Relaxed surfaces of AlSnO3 (P-31m)

Miller indices refer to the conventional cell with roughly a = 5.0 Å, c = 6.4 Å. A slab's termination, or an adsorbate's site, needn't be the most stable one. Unless it was free, the lattice is the bulk crystal's, which may come from another functional.

A (0001) slab (4 Al, 12 O and 4 Sn atoms), relaxed in r2SCAN:
20
Lattice="4.9686 0 0 -2.4843 4.3029 0 0 0 24.4053" pbc="T T F"
Sn 0 0 7.093
O 3.18 0 7.976
O 0.894 1.549 7.976
O -1.59 2.754 7.976
Al 2.484 1.434 8.989
Al 0 2.869 8.989
O 1.82 0 10.039
O -0.91 1.576 10.039
O 1.574 2.727 10.039
Sn 0 0 10.802
Sn 0 0 13.603
O 3.149 0 14.366
O 0.91 1.576 14.366
O -1.574 2.727 14.366
Al 2.484 1.434 15.416
Al 0 2.869 15.416
O 1.789 0 16.429
O -0.894 1.549 16.429
O 1.59 2.754 16.429
Sn 0 0 17.313

A (10-12) slab (16 Al, 48 O and 16 Sn atoms), relaxed in r2SCAN with the first 36 atoms held:
80
Lattice="9.9372 0 0 0 10.7599 0 0 0 24.6114" pbc="T T F"
O 3.388 1.062 10.642
O 8.356 1.062 10.642
Al 2.484 2.73 10.691
Al 7.453 2.73 10.691
O 1.807 4.501 10.662
O 6.775 4.501 10.662
Sn 2.484 10.095 10.947
Sn 7.453 10.095 10.947
Sn 0 4.977 11.296
Sn 4.969 4.977 11.296
Al 0 1.582 11.552
Al 4.969 1.582 11.552
O 4.065 3.25 11.601
O 9.034 3.25 11.601
O 0.678 10.571 11.581
O 5.646 10.571 11.581
O 1.581 2.311 12.306
O 6.55 2.311 12.306
O 3.388 9.32 12.52
O 8.356 9.32 12.52
O 4.291 1.059 13.245
O 9.259 1.059 13.245
O 0.903 8.381 13.225
O 5.872 8.381 13.225
Al 0 10.048 13.274
Al 4.969 10.048 13.274
Sn 0 6.653 13.53
Sn 4.969 6.653 13.53
Sn 2.484 1.536 13.879
Sn 7.453 1.536 13.879
Al 2.484 8.901 14.135
Al 7.453 8.901 14.135
O 3.162 7.129 14.164
O 8.131 7.129 14.164
O 1.581 10.568 14.184
O 6.55 10.568 14.184
O 3.447 5.932 7.447
O 8.763 4.851 7.577
O 9.349 7.656 7.694
O 1.217 4.537 7.877
O 5.76 4.44 7.98
Al 0.079 6.058 8.132
O 4.886 8.004 8.051
Sn 4.927 2.458 8.173
Al 5.105 6.143 8.158
Sn 3 7.785 8.337
Sn 9.872 3.19 8.426
Al 7.34 4.754 8.747
O 6.784 6.492 8.725
Al 2.652 5.008 8.928
O 8.028 3.046 9.014
O 1.563 6.635 9.038
O 3.279 3.326 9.081
Sn 8.077 7.888 9.128
O 2.289 9.412 9.151
O 0.838 2.105 9.841
O 4.123 5.924 9.786
O 9.069 6.006 9.824
O 5.86 2.02 9.987
O 5.305 5.184 14.824
O 4.073 9.588 14.847
O 9.036 9.566 14.874
O 1.052 5.777 14.996
O 8.341 4.768 15.371
Sn 6.597 3.753 15.711
Al 2.548 6.825 15.811
O 6.749 8.158 15.806
O 1.704 8.354 15.837
Al 7.642 6.591 15.955
Sn 2.613 3.411 16.129
Al 9.87 5.107 16.225
O 2.937 5.286 16.632
Al 4.752 5.532 16.635
O 4.204 7.231 16.629
Sn 5.059 9.144 16.632
O 4.682 3.548 16.699
Sn 9.842 8.953 16.697
O 0.761 3.662 16.802
O 9.225 6.708 16.798
O 6.508 5.474 16.98

A (10-13) slab (12 Al, 36 O and 12 Sn atoms), relaxed in r2SCAN:
60
Lattice="4.9686 0 0 2.4843 14.4344 0 0 0 27.1859" pbc="T T F"
Sn 5.171 12.892 7.108
O 3.623 0.23 7.257
O 3.325 13.107 7.957
Al 4.989 0.212 8.357
O 5.904 11.728 8.582
Sn 2.504 8.809 9.002
O 1.336 1.112 9.107
O 3.4 10.591 9.125
Al 2.498 12.182 9.486
O 5.68 9.211 9.788
O 6.684 13.989 9.834
Al 4.985 10.955 10.07
Sn 4.805 14.402 10.384
O 3.396 7.804 10.479
O 4.038 12.576 10.48
Sn 5.002 4.934 10.961
O 5.881 6.719 10.992
O 6.55 11.503 10.967
Al 4.984 8.361 11.332
O 4.318 10.109 11.648
O 3.189 5.316 11.687
Al 2.504 7.066 11.968
O 1.589 8.684 12.339
Sn 2.501 10.434 12.347
O 0.915 3.908 12.426
O 4.079 7.648 12.848
Sn 2.462 1.111 12.932
O 3.384 2.86 12.937
Al 2.509 4.502 13.26
O 1.825 6.239 13.527
O 0.659 1.472 13.659
Al 4.944 3.209 13.926
O 4.069 4.851 14.249
O 3.374 0.063 14.338
Sn 4.991 6.6 14.254
O 1.569 3.803 14.76
Sn 2.468 11.712 14.839
O 3.379 13.462 14.847
Al 4.949 0.646 15.218
O 4.264 2.395 15.498
O 5.62 12.036 15.538
Al 4.953 13.785 15.854
O 1.572 0.992 16.194
Sn 2.451 2.777 16.225
O 3.387 10.643 16.219
O 5.899 9.569 16.706
O 6.541 14.342 16.707
Sn 5.132 7.744 16.802
Al 4.952 11.191 17.116
O 3.253 8.157 17.352
O 4.257 12.935 17.398
Al 2.471 9.964 17.7
O 1.149 6.6 18.079
O 6.537 11.555 18.061
Sn 2.465 13.337 18.184
O 4.033 10.418 18.604
Al 2.464 7.499 18.829
O 1.643 9.038 19.228
O 3.829 7.482 19.929
Sn 4.766 9.254 20.078
